Relaxed structures: P63/mmc Os(0001) on P6/mmm SrPd5(0001)

4 cells of Os(0001) on 1 of SrPd5(0001), with [2-1-10] along [11-20]; the film is strained by −1.3% and −1.3% in the plane and +0.7% along its normal. The learned potential PET-MAD placed the film on the substrate, for up to three pairs of terminations. DFT then relaxed up to 6 Å on each side of the interface, with the rest of the substrate held and the rest of the film rigid, and the same atoms of each slab alone.

The interface (Os24Pd15Sr3), relaxed in r2SCAN+rVV10:
42
Lattice="5.3874 0 0 -2.6937 4.6656 0 0 0 38.4" pbc="T T F"
Pd 2.695 1.562 7.234
Pd 0 3.116 7.236
Sr -0.001 0.004 7.537
Pd 2.694 0.002 9.444
Pd -1.346 2.334 9.445
Pd 1.347 2.333 9.445
Pd 2.694 1.556 11.619
Pd 0 3.112 11.62
Sr 5.386 0.001 11.694
Pd 2.687 0.003 13.801
Pd 1.342 2.337 13.799
Pd 4.036 2.339 13.8
Sr 0 0.001 16.011
Pd 2.692 1.558 16
Pd 0.009 3.106 16.001
Pd -1.346 2.337 18.203
Pd 1.339 2.339 18.205
Pd -0.002 4.665 18.203
Os 0.002 1.547 20.422
Os 2.698 1.554 20.42
Os -1.348 3.889 20.427
Os 1.355 3.893 20.422
Os 2.699 0 22.522
Os -1.343 2.329 22.522
Os 1.354 2.33 22.519
Os -2.688 4.663 22.53
Os -0.004 1.559 24.688
Os 2.687 1.56 24.674
Os -1.353 3.892 24.685
Os 1.342 3.891 24.688
Os -1.332 2.325 26.881
Os 1.361 2.325 26.881
Os -2.679 4.658 26.881
Os 0.015 4.658 26.881
Os 0.017 1.548 29.073
Os 2.711 1.548 29.073
Os -1.33 3.881 29.073
Os 1.364 3.881 29.073
Os -1.329 2.327 31.175
Os 1.364 2.327 31.175
Os -2.676 4.66 31.175
Os 0.017 4.66 31.175

The strained slab of P63/mmc Os(0001) alone (Os24), relaxed in r2SCAN+rVV10:
24
Lattice="5.3874 0 0 -2.6937 4.6656 0 0 0 24" pbc="T T F"
Os -0.016 1.565 6.636
Os 2.678 1.565 6.636
Os -1.363 3.898 6.636
Os 1.331 3.898 6.636
Os 2.681 0.008 8.723
Os 5.374 0.008 8.724
Os 1.334 2.341 8.724
Os 4.028 2.341 8.723
Os -0.018 1.566 10.882
Os 2.675 1.566 10.882
Os -1.365 3.899 10.882
Os 1.328 3.899 10.882
Os 0 0.001 13.084
Os 2.693 0.001 13.084
Os -1.347 2.333 13.084
Os 1.347 2.333 13.084
Os 0.002 1.557 15.277
Os 2.696 1.557 15.277
Os -1.345 3.889 15.277
Os 1.349 3.889 15.277
Os 0.003 0.002 17.378
Os 2.696 0.002 17.378
Os -1.344 2.335 17.378
Os 1.349 2.335 17.378

The interface (Os24Pd15Sr3), relaxed in r2SCAN+rVV10:
42
Lattice="5.3874 0 0 -2.6937 4.6656 0 0 0 38.4" pbc="T T F"
Pd 2.693 0.004 7.173
Pd -1.344 2.333 7.172
Pd 1.345 2.335 7.174
Sr 0.004 0.004 9.274
Pd 2.697 1.56 9.368
Pd 0.006 3.114 9.369
Pd 2.693 0 11.531
Pd -1.343 2.329 11.531
Pd 1.347 2.331 11.533
Sr -2.691 4.663 13.568
Pd 2.69 1.557 13.731
Pd 0.01 3.104 13.727
Pd -1.342 2.331 15.928
Pd 1.349 2.331 15.931
Pd 0.003 4.661 15.928
Sr -2.69 4.662 17.521
Pd 2.694 1.554 18.188
Pd 0.008 3.104 18.236
Os 2.695 0.04 20.458
Os 1.384 2.31 20.461
Os 4.005 2.31 20.458
Os -2.693 4.664 20.564
Os 1.361 0.778 22.597
Os 4.035 0.779 22.597
Os 0.005 3.106 22.601
Os 2.699 3.095 22.597
Os 1.343 2.334 24.748
Os 5.385 0 24.762
Os -1.347 2.333 24.75
Os -0.002 4.663 24.75
Os 1.363 0.767 26.953
Os 4.056 0.767 26.953
Os 0.016 3.1 26.953
Os 2.71 3.1 26.953
Os -1.329 2.323 29.145
Os 1.365 2.323 29.145
Os -2.676 4.656 29.145
Os 0.018 4.656 29.145
Os 1.365 0.769 31.247
Os 4.059 0.769 31.247
Os 0.019 3.101 31.247
Os 2.712 3.101 31.247
